Relaxed structures from a DFT study of Ta on W's site beside O on Se's site in free-standing monolayer 2H-WSe2

They can include metastable forms and reference structures, such as a clean host or a free molecule. Learned potentials proposed many of the starting structures, and made any amorphous part.

A slab (OSe71TaW35, charge -2, net moment 1 μB), relaxed in r2SCAN+rVV10:
108
Lattice="19.7951 0 0 -9.8975 17.143 0 0 0 19" pbc="T T F"
Se -0.001 1.933 7.684
Se 3.298 1.92 7.918
Se 16.497 1.92 7.921
Se -1.664 4.766 7.914
Se 1.663 4.766 7.912
Se 0 7.629 7.95
Se -8.239 16.169 7.908
Se 8.238 16.169 7.91
Se 6.595 1.909 7.969
Se 9.898 1.909 7.987
Se 13.201 1.909 7.971
Se 4.955 4.767 7.964
Se 8.25 4.764 7.987
Se 11.546 4.764 7.988
Se 14.84 4.767 7.967
Se -3.302 7.619 7.969
Se 3.302 7.619 7.967
Se 6.599 7.622 7.988
Se 9.898 7.62 7.991
Se 13.196 7.621 7.989
Se -4.95 10.473 7.984
Se -1.65 10.479 7.976
Se 1.65 10.479 7.976
Se 4.95 10.474 7.984
Se 8.247 10.475 7.99
Se 11.548 10.475 7.991
Se -6.6 13.328 7.97
Se -3.3 13.333 7.978
Se 0 13.334 7.976
Se 3.301 13.334 7.979
Se 6.599 13.329 7.97
Se 9.897 13.325 7.972
Se -4.941 16.188 7.95
Se -1.647 16.192 7.976
Se 1.648 16.192 7.977
Se 4.941 16.188 7.953
Ta 0 0.122 9.528
W -1.551 2.818 9.506
W 1.552 2.818 9.504
W 3.29 0.012 9.582
W 6.59 0.003 9.627
W 9.898 -0.001 9.641
W 13.205 0.003 9.629
W 16.505 0.013 9.585
W 4.925 2.86 9.613
W 8.236 2.856 9.643
W 11.56 2.857 9.645
W 14.87 2.86 9.617
W -3.288 5.702 9.617
W 0 5.695 9.578
W 3.288 5.702 9.614
W 6.593 5.711 9.642
W 13.203 5.711 9.645
W -4.94 8.567 9.645
W -1.649 8.563 9.627
W 1.649 8.563 9.626
W 4.94 8.567 9.643
W -6.594 11.437 9.646
W -3.299 11.426 9.641
W 0 11.43 9.638
W 3.299 11.426 9.641
W 6.594 11.437 9.646
W 9.898 11.433 9.646
W -8.252 14.29 9.621
W -4.958 14.293 9.629
W -1.648 14.287 9.638
W 1.648 14.287 9.639
W 4.958 14.294 9.63
W 8.252 14.29 9.621
W 9.898 5.716 9.652
W 8.249 8.57 9.653
W 11.546 8.57 9.653
O 0 1.935 10.533
Se 3.194 1.917 11.227
Se 16.602 1.918 11.23
Se -1.606 4.681 11.234
Se 1.607 4.68 11.232
Se 6.564 1.905 11.29
Se 9.897 1.905 11.301
Se 13.231 1.905 11.293
Se 4.924 4.749 11.286
Se 14.871 4.75 11.289
Se 8.24 4.758 11.308
Se 11.554 4.758 11.309
Se -3.282 7.595 11.294
Se 0.001 7.58 11.27
Se 3.283 7.594 11.292
Se 6.589 7.615 11.307
Se 9.897 7.619 11.316
Se 13.206 7.616 11.308
Se -4.945 10.475 11.306
Se -1.646 10.466 11.296
Se 1.647 10.466 11.296
Se 4.945 10.474 11.305
Se 8.246 10.484 11.308
Se 11.549 10.484 11.309
Se -3.308 13.342 11.295
Se 0 13.334 11.301
Se 3.308 13.341 11.296
Se -6.608 13.355 11.297
Se 6.608 13.354 11.298
Se 9.898 13.355 11.292
Se -4.979 16.212 11.275
Se -1.66 16.196 11.296
Se 1.659 16.196 11.298
Se 4.979 16.211 11.277
Se -8.277 16.251 11.259
Se 8.278 16.251 11.26

A slab (OSe71TaW35, charge +1, net moment 2 μB), relaxed in HSE06:
108
Lattice="19.7233 0 0 -9.8616 17.0809 0 0 0 19" pbc="T T F"
Se 0 1.94 7.687
Se 3.289 1.916 7.913
Se 16.435 1.915 7.913
Se -1.662 4.759 7.901
Se 1.663 4.758 7.902
Se 0 7.606 7.936
Se -8.201 16.108 7.943
Se 8.202 16.108 7.943
Se 6.576 1.905 7.97
Se 9.862 1.902 7.982
Se 13.147 1.905 7.97
Se 4.941 4.749 7.959
Se 8.219 4.748 7.982
Se 11.504 4.748 7.982
Se 14.782 4.749 7.959
Se -3.29 7.595 7.958
Se 3.29 7.596 7.958
Se 6.579 7.593 7.978
Se 9.862 7.589 7.991
Se 13.145 7.593 7.978
Se -4.93 10.431 7.981
Se -1.646 10.445 7.965
Se 1.646 10.445 7.966
Se 4.93 10.431 7.981
Se 8.216 10.435 7.984
Se 11.507 10.435 7.984
Se -6.555 13.267 7.954
Se -3.281 13.288 7.975
Se 0 13.286 7.973
Se 3.281 13.288 7.975
Se 6.555 13.267 7.954
Se 9.862 13.284 7.987
Se -4.918 16.131 7.953
Se -1.641 16.137 7.972
Se 1.641 16.137 7.972
Se 4.918 16.131 7.953
W -1.563 2.825 9.5
W 1.563 2.824 9.5
W 3.292 0.026 9.59
W 6.57 0.004 9.628
W 9.862 0 9.64
W 13.153 0.004 9.628
W 16.43 0.025 9.59
Ta 0.001 0.18 9.561
W 4.905 2.849 9.612
W 14.819 2.849 9.613
W 8.213 2.851 9.642
W 11.51 2.851 9.642
W -3.28 5.685 9.606
W 0 5.681 9.567
W 3.281 5.685 9.606
W 6.569 5.696 9.639
W 9.862 5.688 9.649
W 13.154 5.696 9.639
W -1.639 8.538 9.617
W 1.639 8.537 9.617
W 4.926 8.527 9.637
W 8.215 8.541 9.649
W 11.509 8.541 9.649
W 14.797 8.528 9.637
W -6.572 11.392 9.642
W -3.285 11.388 9.636
W 0 11.383 9.631
W 3.285 11.388 9.636
W 6.572 11.391 9.642
W 9.862 11.383 9.645
W -8.171 14.208 9.626
W -4.937 14.237 9.629
W -1.639 14.242 9.636
W 1.638 14.241 9.636
W 4.937 14.236 9.629
W 8.171 14.209 9.626
O -0.001 1.945 10.534
Se 3.183 1.923 11.235
Se 16.541 1.922 11.236
Se -1.603 4.679 11.225
Se 1.604 4.679 11.225
Se -8.227 16.169 11.248
Se 8.227 16.17 11.247
Se 6.545 1.904 11.289
Se 9.861 1.898 11.302
Se 13.178 1.904 11.289
Se 4.907 4.736 11.283
Se 8.208 4.744 11.308
Se 11.515 4.744 11.308
Se 14.816 4.736 11.283
Se -3.267 7.57 11.284
Se 0 7.557 11.262
Se 3.267 7.57 11.285
Se 6.566 7.587 11.308
Se 9.862 7.589 11.31
Se 13.157 7.587 11.308
Se -4.923 10.429 11.298
Se -1.641 10.428 11.292
Se 1.641 10.428 11.292
Se 4.923 10.429 11.298
Se 8.214 10.442 11.309
Se 11.51 10.441 11.309
Se -6.558 13.286 11.313
Se -3.286 13.292 11.294
Se 0 13.282 11.297
Se 3.286 13.293 11.294
Se 6.558 13.286 11.313
Se 9.862 13.305 11.279
Se -1.651 16.139 11.299
Se 1.651 16.139 11.299
Se -4.95 16.152 11.278
Se 4.95 16.152 11.278

A slab (OSe71TaW35, charge +1), relaxed in rev-vdW-DF2:
108
Lattice="19.8263 0 0 -9.9132 17.1701 0 0 0 19" pbc="T T F"
Se 0 1.94 7.666
Se 3.313 1.924 7.893
Se 16.513 1.924 7.893
Se -1.666 4.778 7.89
Se 1.666 4.778 7.89
Se 4.967 4.78 7.941
Se 14.859 4.78 7.941
Se -3.31 7.633 7.944
Se 0 7.65 7.922
Se 3.31 7.633 7.944
Se -6.591 13.337 7.936
Se 6.591 13.337 7.936
Se -8.251 16.192 7.917
Se -4.943 16.219 7.936
Se 4.943 16.219 7.936
Se 8.251 16.192 7.917
Se 6.607 1.912 7.953
Se 9.913 1.916 7.967
Se 13.219 1.912 7.953
Se 8.266 4.771 7.966
Se 11.561 4.771 7.966
Se 6.609 7.63 7.964
Se 9.913 7.633 7.976
Se 13.218 7.63 7.964
Se -4.957 10.492 7.967
Se -1.651 10.497 7.95
Se 1.651 10.497 7.95
Se 4.957 10.492 7.967
Se 8.264 10.488 7.969
Se 11.562 10.488 7.969
Se -3.303 13.355 7.958
Se 0 13.36 7.958
Se 3.303 13.354 7.958
Se 9.913 13.361 7.962
Se -1.644 16.218 7.952
Se 1.644 16.218 7.952
W -1.572 2.824 9.499
W 1.572 2.824 9.499
W 3.297 0.019 9.586
W 6.614 -0.001 9.63
W 9.913 0.003 9.643
W 13.212 -0.001 9.63
W 16.529 0.02 9.586
Ta 0 0.174 9.554
W 4.933 2.874 9.615
W 8.251 2.863 9.646
W 11.576 2.863 9.646
W 14.894 2.874 9.615
W -3.292 5.71 9.61
W 0 5.719 9.575
W 3.292 5.71 9.61
W 6.608 5.721 9.643
W 13.218 5.721 9.643
W -4.951 8.579 9.643
W -1.651 8.58 9.623
W 1.652 8.58 9.623
W 4.951 8.579 9.643
W -3.296 11.445 9.641
W 0 11.448 9.636
W 3.296 11.445 9.64
W 6.615 11.454 9.646
W 9.913 11.458 9.648
W 13.211 11.454 9.646
W -8.217 14.29 9.625
W -4.966 14.316 9.63
W -1.654 14.315 9.639
W 1.654 14.315 9.639
W 4.966 14.316 9.63
W 8.218 14.29 9.625
W 9.913 5.724 9.654
W 8.252 8.583 9.654
W 11.574 8.583 9.654
O 0 1.958 10.553
Se -1.606 4.692 11.246
Se 1.606 4.692 11.246
Se 3.206 1.929 11.253
Se 6.575 1.91 11.311
Se 9.913 1.912 11.325
Se 13.252 1.91 11.311
Se 16.621 1.93 11.253
Se 4.932 4.765 11.308
Se 8.254 4.766 11.332
Se 11.572 4.766 11.332
Se 14.894 4.765 11.308
Se -3.287 7.607 11.309
Se 0 7.601 11.29
Se 3.287 7.607 11.309
Se 6.596 7.624 11.332
Se 9.913 7.633 11.334
Se 13.23 7.624 11.332
Se -4.951 10.492 11.321
Se -1.646 10.481 11.318
Se 1.646 10.481 11.318
Se 4.951 10.492 11.321
Se 8.262 10.497 11.332
Se 11.565 10.497 11.332
Se -6.597 13.361 11.334
Se -3.31 13.361 11.317
Se 0 13.357 11.319
Se 3.311 13.361 11.317
Se 6.597 13.361 11.333
Se 9.913 13.388 11.303
Se -4.978 16.242 11.295
Se -1.656 16.221 11.324
Se 1.656 16.221 11.323
Se 4.978 16.242 11.295
Se -8.282 16.262 11.268
Se 8.282 16.262 11.268

A slab (OSe71TaW35, net moment 1 μB), relaxed in rev-vdW-DF2:
108
Lattice="19.8263 0 0 -9.9132 17.1701 0 0 0 19" pbc="T T F"
Se 0 1.942 7.669
Se 3.308 1.925 7.897
Se 16.519 1.925 7.897
Se -1.667 4.778 7.892
Se 1.667 4.779 7.892
Se 4.965 4.778 7.943
Se 14.862 4.778 7.943
Se -3.308 7.633 7.946
Se 0 7.647 7.925
Se 3.308 7.633 7.946
Se -6.597 13.341 7.939
Se 6.597 13.341 7.94
Se -8.251 16.194 7.909
Se -4.945 16.217 7.933
Se 4.945 16.217 7.933
Se 8.251 16.195 7.909
Se 6.607 1.913 7.952
Se 9.913 1.914 7.965
Se 13.22 1.913 7.952
Se 8.264 4.771 7.966
Se 11.563 4.771 7.966
Se 6.609 7.631 7.964
Se 9.913 7.631 7.974
Se 13.217 7.631 7.964
Se -4.957 10.49 7.965
Se -1.652 10.497 7.952
Se 1.652 10.497 7.952
Se 4.957 10.491 7.965
Se 8.262 10.489 7.967
Se 11.564 10.489 7.967
Se -3.303 13.355 7.956
Se 0 13.358 7.957
Se 3.303 13.355 7.957
Se 9.913 13.355 7.958
Se -1.647 16.219 7.953
Se 1.647 16.219 7.953
Ta 0 0.157 9.547
W -1.566 2.827 9.504
W 1.566 2.828 9.504
W 3.299 0.017 9.585
W 6.608 0 9.628
W 9.913 0.001 9.64
W 13.218 0 9.628
W 16.527 0.018 9.585
W 4.932 2.869 9.615
W 8.253 2.862 9.643
W 11.574 2.862 9.644
W 14.895 2.869 9.615
W -3.293 5.711 9.612
W 0 5.715 9.576
W 3.293 5.711 9.612
W 6.605 5.722 9.642
W 13.221 5.722 9.642
W -4.951 8.579 9.642
W -1.65 8.58 9.623
W 1.65 8.58 9.624
W 4.951 8.579 9.642
W -3.299 11.446 9.639
W 0 11.446 9.635
W 3.299 11.446 9.639
W -6.611 11.452 9.643
W 6.611 11.453 9.643
W 9.913 11.452 9.644
W -8.233 14.297 9.621
W -4.964 14.315 9.628
W -1.653 14.313 9.637
W 1.653 14.313 9.637
W 4.965 14.315 9.628
W 8.233 14.297 9.621
W 9.913 5.722 9.652
W 8.255 8.584 9.651
W 11.571 8.584 9.651
O 0 1.952 10.551
Se -1.608 4.694 11.249
Se 1.608 4.695 11.249
Se 3.203 1.926 11.251
Se 6.576 1.91 11.308
Se 9.913 1.909 11.322
Se 13.251 1.91 11.308
Se 16.623 1.926 11.251
Se 4.933 4.762 11.307
Se 8.253 4.766 11.328
Se 11.573 4.766 11.328
Se 14.894 4.762 11.306
Se -3.287 7.608 11.308
Se 0 7.599 11.289
Se 3.287 7.608 11.308
Se 6.598 7.626 11.329
Se 9.913 7.632 11.331
Se 13.228 7.626 11.329
Se -4.952 10.492 11.32
Se -1.648 10.483 11.315
Se 1.648 10.483 11.315
Se 4.952 10.492 11.32
Se 8.26 10.498 11.328
Se 11.566 10.498 11.328
Se -6.604 13.365 11.324
Se -3.31 13.362 11.313
Se 0 13.356 11.316
Se 3.31 13.362 11.314
Se 6.604 13.365 11.324
Se 9.913 13.381 11.301
Se -4.98 16.239 11.293
Se -1.658 16.221 11.318
Se 1.658 16.221 11.318
Se 4.98 16.239 11.293
Se -8.282 16.265 11.269
Se 8.283 16.265 11.269

A slab (OSe71TaW35, charge -1), relaxed in rev-vdW-DF2:
108
Lattice="19.8263 0 0 -9.9132 17.1701 0 0 0 19" pbc="T T F"
Se 0 1.938 7.668
Se 3.302 1.923 7.899
Se 6.606 1.912 7.95
Se 16.525 1.922 7.9
Se -1.667 4.775 7.892
Se 1.666 4.776 7.891
Se 4.963 4.776 7.943
Se 14.863 4.776 7.944
Se -3.307 7.633 7.948
Se 0 7.644 7.925
Se 3.307 7.633 7.947
Se -6.609 13.348 7.949
Se 6.609 13.348 7.949
Se 9.913 13.346 7.948
Se -8.25 16.194 7.887
Se -4.947 16.213 7.928
Se 4.947 16.213 7.929
Se 8.25 16.195 7.887
Se 9.914 1.912 7.965
Se 13.22 1.912 7.951
Se 8.263 4.772 7.968
Se 11.564 4.772 7.968
Se 6.61 7.634 7.967
Se 9.913 7.632 7.974
Se 13.216 7.633 7.968
Se -4.957 10.491 7.963
Se -1.653 10.496 7.954
Se 1.653 10.496 7.954
Se 4.957 10.491 7.963
Se 8.26 10.491 7.969
Se 11.566 10.491 7.968
Se -3.304 13.353 7.955
Se 0 13.355 7.956
Se 3.304 13.353 7.956
Se -1.649 16.217 7.955
Se 1.65 16.217 7.955
Ta 0 0.12 9.526
W -1.555 2.827 9.505
W 1.555 2.827 9.504
W 3.297 0.01 9.579
W 6.602 0.001 9.625
W 9.913 0 9.639
W 13.225 0.001 9.626
W 16.529 0.01 9.58
W 4.932 2.866 9.612
W 8.253 2.861 9.642
W 11.574 2.861 9.642
W 14.895 2.866 9.613
W -3.293 5.711 9.613
W 0 5.71 9.574
W 3.293 5.711 9.612
W 6.602 5.722 9.641
W 13.224 5.722 9.642
W -4.949 8.581 9.642
W -1.648 8.578 9.624
W 1.648 8.578 9.623
W 4.949 8.581 9.642
W -3.303 11.447 9.638
W 0 11.446 9.635
W 3.303 11.446 9.639
W -6.605 11.451 9.643
W 6.605 11.451 9.643
W 9.913 11.451 9.643
W -8.265 14.313 9.616
W -4.961 14.316 9.626
W -1.653 14.31 9.636
W 1.653 14.31 9.636
W 4.961 14.316 9.626
W 8.265 14.313 9.616
W 9.913 5.722 9.652
W 8.259 8.586 9.652
W 11.568 8.586 9.652
O 0 1.941 10.542
Se 3.199 1.919 11.243
Se 16.627 1.919 11.244
Se -1.609 4.692 11.249
Se 1.61 4.692 11.248
Se 6.574 1.908 11.305
Se 9.913 1.907 11.32
Se 13.252 1.908 11.306
Se 4.931 4.758 11.304
Se 8.252 4.765 11.325
Se 11.574 4.765 11.326
Se 14.895 4.758 11.304
Se -3.287 7.607 11.307
Se 0 7.594 11.288
Se 3.287 7.607 11.307
Se 6.599 7.628 11.326
Se 9.913 7.632 11.332
Se 13.227 7.628 11.326
Se -4.952 10.493 11.322
Se -1.65 10.483 11.312
Se 1.649 10.482 11.312
Se 4.952 10.493 11.322
Se 8.259 10.502 11.326
Se 11.567 10.502 11.326
Se -6.619 13.376 11.31
Se -3.312 13.362 11.313
Se 0 13.355 11.316
Se 3.312 13.362 11.313
Se 6.619 13.376 11.31
Se 9.913 13.378 11.306
Se -4.986 16.237 11.291
Se -1.662 16.221 11.313
Se 1.662 16.221 11.313
Se 4.986 16.237 11.291
Se -8.289 16.275 11.272
Se 8.289 16.275 11.272
